Relaxed structures: P63/mmc MoS2(0001) on Pnma SrCaGe(001)

9 cells of MoS2(0001) on 2 of SrCaGe(001), with [11-20] along [1-10]; the film is strained by +3.4% and −1.9% in the plane and +0.3% along its normal. The learned potential PET-MAD placed the film on the substrate, for up to three pairs of terminations. DFT then relaxed up to 6 Å on each side of the interface, with the rest of the substrate held and the rest of the film rigid, and the same atoms of each slab alone.

The strained slab of P63/mmc MoS2(0001) alone (36 Mo and 72 S atoms), relaxed in r2SCAN+rVV10:
108
Lattice="4.9227 8.089 0 -4.9227 8.089 0 0 0 35.84" pbc="T T F"
S -0.493 2.788 7.113
S -2.134 5.485 7.113
S 1.148 5.485 7.112
S -3.775 8.181 7.112
S -0.493 8.181 7.112
S 2.789 8.181 7.112
S -2.134 10.877 7.112
S 1.148 10.877 7.112
S -0.493 13.574 7.112
Mo 1.148 1.905 8.662
Mo -0.493 4.601 8.662
Mo 2.789 4.601 8.662
Mo -2.134 7.297 8.662
Mo 1.148 7.297 8.662
Mo 4.43 7.297 8.662
Mo -0.493 9.994 8.662
Mo 2.789 9.994 8.662
Mo 1.148 12.69 8.662
S -0.492 2.788 10.212
S -2.134 5.484 10.211
S 1.148 5.485 10.212
S -3.774 8.181 10.212
S -0.493 8.18 10.212
S 2.789 8.18 10.212
S -2.134 10.877 10.212
S 1.148 10.876 10.211
S -0.493 13.573 10.211
S 1.147 1.892 13.26
S -0.494 4.588 13.26
S 2.788 4.588 13.26
S -2.135 7.284 13.26
S 1.147 7.284 13.26
S 4.429 7.284 13.26
S -0.494 9.981 13.26
S 2.788 9.981 13.26
S 1.147 12.677 13.26
Mo -0.494 2.775 14.81
Mo -2.135 5.471 14.81
Mo 1.147 5.471 14.81
Mo -3.776 8.168 14.81
Mo -0.494 8.168 14.81
Mo 2.787 8.168 14.81
Mo -2.135 10.864 14.81
Mo 1.147 10.864 14.81
Mo -0.494 13.56 14.81
S 1.145 1.891 16.361
S -0.496 4.588 16.361
S 2.786 4.588 16.361
S -2.136 7.284 16.361
S 1.145 7.284 16.361
S 4.427 7.284 16.361
S -0.496 9.98 16.361
S 2.786 9.981 16.361
S 1.145 12.677 16.361
S -0.494 2.782 19.479
S -2.135 5.479 19.479
S 1.147 5.479 19.479
S -3.776 8.175 19.479
S -0.494 8.175 19.479
S 2.788 8.175 19.479
S -2.135 10.871 19.479
S 1.147 10.871 19.479
S -0.494 13.568 19.479
Mo 1.147 1.899 21.029
Mo -0.494 4.595 21.029
Mo 2.788 4.595 21.029
Mo -2.134 7.291 21.029
Mo 1.147 7.291 21.029
Mo 4.429 7.291 21.029
Mo -0.494 9.988 21.029
Mo 2.788 9.988 21.029
Mo 1.147 12.684 21.029
S -0.493 2.782 22.578
S -2.134 5.478 22.578
S 1.148 5.478 22.578
S -3.775 8.175 22.578
S -0.493 8.175 22.578
S 2.788 8.175 22.578
S -2.134 10.871 22.578
S 1.147 10.871 22.578
S -0.493 13.567 22.578
S 1.149 1.89 25.628
S -0.492 4.586 25.628
S 2.79 4.586 25.628
S -2.132 7.282 25.628
S 1.149 7.282 25.628
S 4.431 7.282 25.628
S -0.492 9.979 25.628
S 2.79 9.979 25.628
S 1.149 12.675 25.628
Mo -0.492 2.773 27.178
Mo -2.133 5.47 27.178
Mo 1.149 5.47 27.178
Mo -3.774 8.166 27.178
Mo -0.492 8.166 27.178
Mo 2.79 8.166 27.178
Mo -2.133 10.862 27.178
Mo 1.149 10.862 27.178
Mo -0.492 13.559 27.178
S 1.149 1.89 28.728
S -0.492 4.586 28.728
S 2.79 4.586 28.728
S -2.133 7.282 28.728
S 1.149 7.282 28.728
S 4.431 7.282 28.728
S -0.492 9.979 28.728
S 2.79 9.979 28.728
S 1.149 12.675 28.728
